Relaxed structures: YOBr on Mo0.25W0.75Se2

In the stack, the two sheets are strained by up to about 3% to share a cell.

The stack (Br30Mo6O30Se48W18Y30), relaxed in r2SCAN+rVV10:
162
Lattice="11.4539 0 0 0 19.4678 0 0 0 26.4956" pbc="T T F"
Se 3.822 0 6.99
Se 9.545 0 6.994
Se 0.956 1.622 6.988
Se 6.686 1.623 6.991
Se 3.821 3.245 6.987
Se 9.546 3.245 6.997
Se 0.955 4.867 6.989
Se 6.686 4.866 6.992
Se 3.823 6.489 6.988
Se 9.547 6.489 6.994
Se 0.953 8.111 6.989
Se 6.686 8.112 6.992
Se 3.822 9.734 6.986
Se 9.547 9.734 6.997
Se 0.954 11.357 6.989
Se 6.686 11.356 6.992
Se 3.823 12.978 6.989
Se 9.546 12.978 6.994
Se 0.956 14.6 6.989
Se 6.686 14.601 6.991
Se 3.821 16.223 6.987
Se 9.545 16.223 6.997
Se 0.957 17.846 6.988
Se 6.686 17.845 6.991
W 5.728 0 8.665
Mo 11.45 0 8.665
W 2.858 1.627 8.663
W 8.583 1.617 8.673
W 0.002 3.244 8.666
Mo 5.723 3.245 8.666
W 2.855 4.863 8.66
W 8.583 4.873 8.672
W 5.73 6.489 8.666
Mo 11.451 6.489 8.669
W 2.854 8.117 8.658
W 8.583 8.106 8.671
W 0.004 9.734 8.669
Mo 5.725 9.734 8.667
W 2.854 11.351 8.659
W 8.583 11.361 8.672
W 5.729 12.978 8.666
Mo 11.451 12.979 8.668
W 2.857 14.605 8.662
W 8.583 14.595 8.673
W 0.002 16.224 8.665
Mo 5.722 16.223 8.665
W 2.859 17.841 8.663
W 8.583 17.851 8.673
Se 3.819 0.001 10.34
Se 0.962 1.619 10.337
Se 6.679 1.621 10.344
Se 3.818 3.249 10.339
Se 9.55 3.246 10.347
Se 0.961 4.863 10.343
Se 6.68 4.864 10.348
Se 3.817 6.493 10.329
Se 9.55 6.49 10.348
Se 0.96 8.11 10.347
Se 3.816 9.732 10.33
Se 9.551 9.733 10.344
Se 0.96 11.359 10.345
Se 6.681 11.358 10.349
Se 3.818 12.974 10.333
Se 9.55 12.977 10.349
Se 0.961 14.604 10.34
Se 6.679 14.604 10.345
Se 3.819 16.22 10.342
Se 9.55 16.222 10.348
Se 0.963 17.847 10.335
Se 6.678 17.846 10.343
Se 9.549 0 10.352
Se 6.681 8.111 10.35
Br 0.303 2.123 13.936
Br 4.129 2.109 13.929
Br 7.95 2.117 13.928
Br 0.305 6.017 13.927
Br 4.131 6.002 13.94
Br 7.945 6.011 13.925
Br 0.308 9.9 13.924
Br 4.132 9.906 13.944
Br 7.945 9.902 13.925
Br 0.304 13.789 13.931
Br 4.129 13.808 13.934
Br 7.946 13.796 13.925
Br 0.302 17.69 13.939
Br 4.129 17.695 13.926
Br 7.951 17.692 13.928
Y 2.22 0.17 15.585
Y 6.037 0.17 15.584
Y 9.854 0.17 15.584
Y 2.219 4.064 15.586
Y 6.038 4.064 15.585
Y 9.855 4.063 15.584
Y 2.217 7.957 15.586
Y 6.038 7.957 15.585
Y 9.855 7.957 15.583
Y 2.218 11.851 15.586
Y 6.038 11.851 15.585
Y 9.855 11.851 15.583
Y 2.22 15.744 15.585
Y 6.037 15.744 15.584
Y 9.854 15.745 15.584
O 0.309 0.17 16.713
O 4.127 0.17 16.714
O 7.945 0.17 16.713
O 2.219 2.117 16.695
O 6.037 2.117 16.695
O 9.854 2.117 16.696
O 0.31 4.065 16.714
O 4.128 4.063 16.714
O 7.946 4.064 16.714
O 2.218 6.01 16.695
O 6.037 6.01 16.696
O 9.855 6.01 16.695
O 0.31 7.957 16.714
O 4.128 7.957 16.714
O 7.946 7.957 16.713
O 2.217 9.904 16.695
O 6.037 9.904 16.696
O 9.854 9.904 16.694
O 0.31 11.851 16.714
O 4.128 11.852 16.714
O 7.946 11.851 16.713
O 2.219 13.798 16.694
O 6.038 13.798 16.695
O 9.855 13.798 16.695
O 0.31 15.743 16.714
O 4.128 15.745 16.714
O 7.946 15.744 16.713
O 2.219 17.691 16.695
O 6.036 17.691 16.695
O 9.854 17.691 16.697
Y 0.31 2.117 17.824
Y 4.128 2.117 17.824
Y 7.946 2.117 17.824
Y 0.309 6.01 17.825
Y 4.128 6.01 17.824
Y 7.947 6.01 17.824
Y 0.309 9.904 17.824
Y 4.128 9.904 17.823
Y 7.946 9.904 17.824
Y 0.31 13.798 17.824
Y 4.129 13.798 17.824
Y 7.946 13.798 17.824
Y 0.31 17.691 17.824
Y 4.128 17.691 17.825
Y 7.946 17.691 17.824
Br 2.22 0.17 19.48
Br 6.038 0.17 19.48
Br 9.856 0.17 19.48
Br 2.218 4.063 19.481
Br 6.036 4.063 19.481
Br 9.854 4.063 19.481
Br 2.219 7.957 19.48
Br 6.037 7.957 19.48
Br 9.855 7.957 19.48
Br 2.219 11.849 19.48
Br 6.037 11.849 19.48
Br 9.855 11.849 19.48
Br 2.218 15.745 19.48
Br 6.036 15.745 19.48
Br 9.854 15.745 19.481
